Relaxed structures from a DFT study of SiBr4 adsorbed on Si-terminated NbSi2(10-12)

They can include metastable forms and reference structures, such as a clean host or a free molecule. Learned potentials proposed many of the starting structures, and made any amorphous part.

A slab (Br4Nb27Si61), relaxed in rev-vdW-DF2 with the first 45 atoms held:
92
Lattice="14.3393 0 0 -4.658 10.7008 0 0 0 27.5" pbc="T T F"
Si 10.837 1.617 6
Si 6.56 2.243 6.037
Si -0.275 5.184 6
Si 9.787 5.81 6.037
Si 2.952 8.751 6
Si -1.325 9.377 6.037
Si 13.782 0.504 6.487
Si 2.67 4.071 6.487
Si 5.897 7.638 6.487
Nb 8.364 0.541 6.881
Si 4.105 1.081 6.863
Nb 11.592 4.108 6.881
Si 7.332 4.648 6.863
Nb 0.479 7.674 6.881
Si 10.559 8.215 6.863
Nb 0.284 2.986 7.313
Nb 3.511 6.553 7.313
Nb 6.738 10.12 7.313
Nb 1.702 0.082 7.744
Nb 4.929 3.648 7.744
Nb 8.156 7.215 7.744
Si 9.119 3.031 7.763
Si -1.993 6.598 7.763
Si 1.234 10.165 7.763
Si 12.238 1.901 8.138
Si 1.126 5.468 8.138
Si 4.353 9.035 8.138
Si 6.803 2.023 8.588
Si 2.526 2.649 8.626
Si 10.03 5.59 8.588
Si 5.753 6.216 8.626
Si -1.082 9.157 8.588
Si 8.981 9.783 8.626
Si 9.748 0.911 9.076
Si -1.364 4.478 9.076
Si 1.863 8.045 9.076
Nb 4.331 0.947 9.47
Si 0.071 1.487 9.451
Nb 7.558 4.514 9.47
Si 3.298 5.054 9.451
Nb 10.785 8.081 9.47
Si 6.525 8.621 9.451
Nb 10.589 3.393 9.901
Nb -0.523 6.96 9.901
Nb 2.704 10.526 9.901
Nb 12.006 0.494 10.31
Si 5.089 3.424 10.325
Nb 0.892 4.062 10.309
Si 8.311 6.991 10.324
Nb 4.121 7.627 10.307
Si -2.801 10.557 10.324
Si 8.219 2.305 10.713
Si 11.449 5.871 10.712
Si 0.335 9.438 10.713
Si 2.72 2.426 11.242
Si 12.836 3.07 11.182
Si 1.722 6.636 11.18
Si 4.95 10.203 11.184
Si 5.952 5.997 11.256
Si 9.18 9.564 11.258
Si 5.706 1.326 11.716
Si 8.935 4.892 11.709
Si -2.176 8.459 11.71
Nb 0.31 1.384 12.036
Nb 3.535 4.95 12.029
Nb 6.762 8.516 12.036
Si 10.464 1.899 12.213
Si -0.65 5.468 12.214
Si 2.575 9.037 12.215
Nb 3.357 0.204 12.411
Nb 6.582 3.771 12.417
Nb 9.812 7.337 12.411
Si 12.268 0.225 12.947
Nb 7.967 0.885 12.867
Si 1.162 3.799 12.944
Nb 11.194 4.454 12.866
Si 4.374 7.355 12.943
Nb 0.083 8.021 12.868
Si 4.173 2.644 13.197
Si 7.433 6.209 13.206
Si -3.68 9.772 13.209
Si 12.813 2.602 13.576
Si 8.927 3.292 13.6
Si 1.714 6.177 13.578
Si -2.19 6.863 13.606
Si 4.918 9.723 13.579
Si 1.036 10.43 13.611
Br 6.194 3.291 16.387
Br 5.369 6.809 16.548
Br 2.742 4.33 16.647
Si 4.82 4.788 17.27
Br 4.96 4.73 19.473

A slab (Br4Nb27Si61), relaxed in rev-vdW-DF2 with the first 45 atoms held:
92
Lattice="14.3393 0 0 -4.658 10.7008 0 0 0 27.5" pbc="T T F"
Si 10.837 1.617 6
Si 6.56 2.243 6.037
Si -0.275 5.184 6
Si 9.787 5.81 6.037
Si 2.952 8.751 6
Si -1.325 9.377 6.037
Si 13.782 0.504 6.487
Si 2.67 4.071 6.487
Si 5.897 7.638 6.487
Nb 8.364 0.541 6.881
Si 4.105 1.081 6.863
Nb 11.592 4.108 6.881
Si 7.332 4.648 6.863
Nb 0.479 7.674 6.881
Si 10.559 8.215 6.863
Nb 0.284 2.986 7.313
Nb 3.511 6.553 7.313
Nb 6.738 10.12 7.313
Nb 1.702 0.082 7.744
Nb 4.929 3.648 7.744
Nb 8.156 7.215 7.744
Si 9.119 3.031 7.763
Si -1.993 6.598 7.763
Si 1.234 10.165 7.763
Si 12.238 1.901 8.138
Si 1.126 5.468 8.138
Si 4.353 9.035 8.138
Si 6.803 2.023 8.588
Si 2.526 2.649 8.626
Si 10.03 5.59 8.588
Si 5.753 6.216 8.626
Si -1.082 9.157 8.588
Si 8.981 9.783 8.626
Si 9.748 0.911 9.076
Si -1.364 4.478 9.076
Si 1.863 8.045 9.076
Nb 4.331 0.947 9.47
Si 0.071 1.487 9.451
Nb 7.558 4.514 9.47
Si 3.298 5.054 9.451
Nb 10.785 8.081 9.47
Si 6.525 8.621 9.451
Nb 10.589 3.393 9.901
Nb -0.523 6.96 9.901
Nb 2.704 10.526 9.901
Nb 12.006 0.494 10.31
Si 5.086 3.434 10.318
Nb 0.895 4.064 10.311
Si 8.311 6.991 10.32
Nb 4.12 7.63 10.313
Si -2.8 10.56 10.322
Si 8.222 2.306 10.707
Si 11.447 5.872 10.71
Si 0.337 9.433 10.742
Si 12.839 3.069 11.182
Si 1.721 6.646 11.171
Si 4.951 10.202 11.181
Si 2.729 2.435 11.251
Si 5.958 6.003 11.255
Si 9.184 9.568 11.252
Si 5.72 1.346 11.676
Si 8.934 4.895 11.712
Si -2.158 8.465 11.709
Nb 0.313 1.383 12.036
Nb 3.544 4.951 12.029
Nb 6.766 8.519 12.037
Si 10.463 1.899 12.211
Si -0.642 5.456 12.213
Si 2.577 9.039 12.24
Nb 3.357 0.218 12.413
Nb 6.585 3.778 12.407
Nb 9.812 7.342 12.4
Si 12.275 0.214 12.946
Nb 7.971 0.894 12.865
Si 1.166 3.768 12.948
Nb 11.192 4.443 12.86
Si 4.385 7.365 12.949
Nb 0.096 8.016 12.934
Si 4.205 2.643 13.205
Si 7.427 6.204 13.213
Si -3.673 9.77 13.204
Si 1.733 6.135 13.533
Si 12.786 2.572 13.574
Si 8.918 3.297 13.606
Si -2.225 6.837 13.556
Si 4.93 9.743 13.579
Si 1.033 10.515 13.574
Br 0.083 8.55 15.977
Br -0.617 5.008 16.445
Br 2.759 6.264 16.905
Si 0.603 6.7 17.176
Br 0.182 7.138 19.299

A slab (Br4Nb27Si61), relaxed in rev-vdW-DF2 with the first 45 atoms held:
92
Lattice="14.3393 0 0 -4.658 10.7008 0 0 0 27.5" pbc="T T F"
Si 10.837 1.617 6
Si 6.56 2.243 6.037
Si -0.275 5.184 6
Si 9.787 5.81 6.037
Si 2.952 8.751 6
Si -1.325 9.377 6.037
Si 13.782 0.504 6.487
Si 2.67 4.071 6.487
Si 5.897 7.638 6.487
Nb 8.364 0.541 6.881
Si 4.105 1.081 6.863
Nb 11.592 4.108 6.881
Si 7.332 4.648 6.863
Nb 0.479 7.674 6.881
Si 10.559 8.215 6.863
Nb 0.284 2.986 7.313
Nb 3.511 6.553 7.313
Nb 6.738 10.12 7.313
Nb 1.702 0.082 7.744
Nb 4.929 3.648 7.744
Nb 8.156 7.215 7.744
Si 9.119 3.031 7.763
Si -1.993 6.598 7.763
Si 1.234 10.165 7.763
Si 12.238 1.901 8.138
Si 1.126 5.468 8.138
Si 4.353 9.035 8.138
Si 6.803 2.023 8.588
Si 2.526 2.649 8.626
Si 10.03 5.59 8.588
Si 5.753 6.216 8.626
Si -1.082 9.157 8.588
Si 8.981 9.783 8.626
Si 9.748 0.911 9.076
Si -1.364 4.478 9.076
Si 1.863 8.045 9.076
Nb 4.331 0.947 9.47
Si 0.071 1.487 9.451
Nb 7.558 4.514 9.47
Si 3.298 5.054 9.451
Nb 10.785 8.081 9.47
Si 6.525 8.621 9.451
Nb 10.589 3.393 9.901
Nb -0.523 6.96 9.901
Nb 2.704 10.526 9.901
Nb 12.006 0.494 10.31
Si 5.089 3.423 10.325
Nb 0.892 4.062 10.309
Si 8.311 6.991 10.324
Nb 4.121 7.628 10.307
Si -2.801 10.557 10.324
Si 8.22 2.305 10.713
Si 11.449 5.871 10.712
Si 0.335 9.438 10.713
Si 2.72 2.426 11.242
Si 12.836 3.07 11.182
Si 1.722 6.636 11.18
Si 4.95 10.203 11.184
Si 5.953 5.997 11.256
Si 9.18 9.564 11.258
Si 5.706 1.326 11.716
Si 8.934 4.892 11.71
Si -2.176 8.459 11.71
Nb 0.31 1.384 12.036
Nb 3.535 4.95 12.029
Nb 6.762 8.516 12.036
Si 10.464 1.899 12.213
Si -0.65 5.468 12.214
Si 2.575 9.037 12.215
Nb 3.357 0.204 12.411
Nb 6.582 3.771 12.416
Nb 9.812 7.337 12.411
Si 12.268 0.225 12.947
Nb 7.967 0.885 12.867
Si 1.161 3.799 12.943
Nb 11.194 4.454 12.866
Si 4.374 7.355 12.942
Nb 0.083 8.021 12.868
Si 4.173 2.644 13.196
Si 7.432 6.209 13.207
Si -3.68 9.772 13.209
Si 12.813 2.602 13.576
Si 8.926 3.292 13.601
Si 1.714 6.176 13.578
Si -2.19 6.863 13.606
Si 4.917 9.723 13.579
Si 1.035 10.43 13.611
Br 6.177 3.264 16.391
Br 2.693 4.198 16.638
Br 5.244 6.756 16.554
Si 4.753 4.718 17.27
Br 4.886 4.659 19.474

A slab (Br4Nb27Si61), relaxed in rev-vdW-DF2 with the first 45 atoms held:
92
Lattice="14.3393 0 0 -4.658 10.7008 0 0 0 27.5" pbc="T T F"
Si 10.837 1.617 6
Si 6.56 2.243 6.037
Si -0.275 5.184 6
Si 9.787 5.81 6.037
Si 2.952 8.751 6
Si -1.325 9.377 6.037
Si 13.782 0.504 6.487
Si 2.67 4.071 6.487
Si 5.897 7.638 6.487
Nb 8.364 0.541 6.881
Si 4.105 1.081 6.863
Nb 11.592 4.108 6.881
Si 7.332 4.648 6.863
Nb 0.479 7.674 6.881
Si 10.559 8.215 6.863
Nb 0.284 2.986 7.313
Nb 3.511 6.553 7.313
Nb 6.738 10.12 7.313
Nb 1.702 0.082 7.744
Nb 4.929 3.648 7.744
Nb 8.156 7.215 7.744
Si 9.119 3.031 7.763
Si -1.993 6.598 7.763
Si 1.234 10.165 7.763
Si 12.238 1.901 8.138
Si 1.126 5.468 8.138
Si 4.353 9.035 8.138
Si 6.803 2.023 8.588
Si 2.526 2.649 8.626
Si 10.03 5.59 8.588
Si 5.753 6.216 8.626
Si -1.082 9.157 8.588
Si 8.981 9.783 8.626
Si 9.748 0.911 9.076
Si -1.364 4.478 9.076
Si 1.863 8.045 9.076
Nb 4.331 0.947 9.47
Si 0.071 1.487 9.451
Nb 7.558 4.514 9.47
Si 3.298 5.054 9.451
Nb 10.785 8.081 9.47
Si 6.525 8.621 9.451
Nb 10.589 3.393 9.901
Nb -0.523 6.96 9.901
Nb 2.704 10.526 9.901
Nb 12.007 0.494 10.31
Si 5.084 3.425 10.323
Nb 0.894 4.06 10.31
Si 8.313 6.99 10.323
Nb 4.121 7.628 10.307
Si -2.8 10.559 10.324
Si 8.221 2.303 10.711
Si 11.449 5.871 10.713
Si 0.336 9.437 10.712
Si 12.836 3.07 11.183
Si 1.722 6.636 11.179
Si 4.95 10.2 11.174
Si 2.726 2.432 11.26
Si 5.95 5.999 11.261
Si 9.18 9.565 11.257
Si 5.707 1.326 11.711
Si 8.938 4.89 11.707
Si -2.177 8.46 11.711
Nb 0.31 1.384 12.036
Nb 3.537 4.952 12.033
Nb 6.763 8.517 12.035
Si 10.461 1.903 12.217
Si -0.649 5.469 12.217
Si 2.576 9.036 12.218
Nb 3.357 0.204 12.411
Nb 6.586 3.769 12.407
Nb 9.812 7.337 12.409
Si 12.265 0.229 12.947
Nb 7.968 0.889 12.865
Si 1.155 3.799 12.947
Nb 11.194 4.455 12.868
Si 4.374 7.373 12.939
Nb 0.082 8.022 12.867
Si 4.207 2.64 13.211
Si 7.44 6.202 13.204
Si -3.684 9.771 13.209
Si 12.813 2.604 13.579
Si 8.917 3.299 13.609
Si 1.717 6.183 13.575
Si -2.191 6.865 13.608
Si 4.952 9.762 13.571
Si 1.034 10.433 13.609
Br 4.994 5.446 16.364
Br 6.621 8.655 16.61
Br 3.015 8.446 16.7
Si 4.894 7.447 17.307
Br 4.971 7.255 19.505

A slab (Br4Nb27Si61), relaxed in rev-vdW-DF2 with the first 45 atoms held:
92
Lattice="14.3393 0 0 -4.658 10.7008 0 0 0 27.5" pbc="T T F"
Si 10.837 1.617 6
Si 6.56 2.243 6.037
Si -0.275 5.184 6
Si 9.787 5.81 6.037
Si 2.952 8.751 6
Si -1.325 9.377 6.037
Si 13.782 0.504 6.487
Si 2.67 4.071 6.487
Si 5.897 7.638 6.487
Nb 8.364 0.541 6.881
Si 4.105 1.081 6.863
Nb 11.592 4.108 6.881
Si 7.332 4.648 6.863
Nb 0.479 7.674 6.881
Si 10.559 8.215 6.863
Nb 0.284 2.986 7.313
Nb 3.511 6.553 7.313
Nb 6.738 10.12 7.313
Nb 1.702 0.082 7.744
Nb 4.929 3.648 7.744
Nb 8.156 7.215 7.744
Si 9.119 3.031 7.763
Si -1.993 6.598 7.763
Si 1.234 10.165 7.763
Si 12.238 1.901 8.138
Si 1.126 5.468 8.138
Si 4.353 9.035 8.138
Si 6.803 2.023 8.588
Si 2.526 2.649 8.626
Si 10.03 5.59 8.588
Si 5.753 6.216 8.626
Si -1.082 9.157 8.588
Si 8.981 9.783 8.626
Si 9.748 0.911 9.076
Si -1.364 4.478 9.076
Si 1.863 8.045 9.076
Nb 4.331 0.947 9.47
Si 0.071 1.487 9.451
Nb 7.558 4.514 9.47
Si 3.298 5.054 9.451
Nb 10.785 8.081 9.47
Si 6.525 8.621 9.451
Nb 10.589 3.393 9.901
Nb -0.523 6.96 9.901
Nb 2.704 10.526 9.901
Nb 12.005 0.494 10.311
Si 5.088 3.425 10.324
Nb 0.893 4.061 10.309
Si 8.31 6.996 10.322
Nb 4.121 7.628 10.311
Si -2.801 10.557 10.322
Si 8.22 2.305 10.723
Si 11.449 5.871 10.709
Si 0.336 9.438 10.712
Si 2.721 2.427 11.242
Si 12.836 3.07 11.181
Si 1.724 6.637 11.183
Si 4.947 10.209 11.19
Si 5.955 5.997 11.253
Si 9.182 9.566 11.256
Si 5.712 1.326 11.717
Si 8.938 4.902 11.693
Si -2.177 8.459 11.711
Nb 0.31 1.384 12.035
Nb 3.536 4.949 12.034
Nb 6.765 8.518 12.033
Si 10.466 1.897 12.22
Si -0.65 5.468 12.214
Si 2.579 9.033 12.214
Nb 3.356 0.204 12.406
Nb 6.583 3.777 12.418
Nb 9.812 7.34 12.409
Si 12.271 0.226 12.948
Nb 7.969 0.885 12.888
Si 1.158 3.789 12.945
Nb 11.195 4.456 12.863
Si 4.385 7.344 12.949
Nb 0.081 8.018 12.866
Si 4.179 2.637 13.194
Si 7.435 6.211 13.204
Si -3.682 9.771 13.209
Si 12.813 2.604 13.577
Si 8.924 3.323 13.574
Si 1.689 6.159 13.577
Si -2.193 6.862 13.607
Si 4.916 9.7 13.576
Si 1.024 10.419 13.595
Br 5.747 3.767 16.384
Br 8.197 1.115 16.52
Br 9.146 4.513 17.34
Si 7.526 3.016 17.472
Br 7.012 2.632 19.586
